Relaxed crystal structures

LiAlO2 (Cccm), relaxed in r2SCAN:
{"group": "Cccm", "cell": {"a": 5.554, "b": 8.124, "c": 5.537}, "sites": [["Al", "4a", 0, 0, 0.25], ["Li", "4b", 0, 0.5, 0.25], ["Al", "4e", 0.25, 0.25, 0], ["Li", "4f", 0.25, 0.75, 0], ["O", "8h", 0, 0.2356, 0.25], ["O", "8l", 0.2322, 0.0202, 0]]}

Li2SiO3 (C2/c), relaxed in r2SCAN:
{"group": "C2/c", "cell": {"a": 5.022, "b": 8.057, "c": 4.685, "beta": 113.22}, "sites": [["Si", "4e", 0, 0.0876, 0.25], ["Li", "4e", 0, 0.4179, 0.25], ["Li", "4e", 0, 0.7404, 0.25], ["O", "4d", 0.25, 0.25, 0.5], ["O", "8f", 0.2938, 0.572, 0.4771]]}
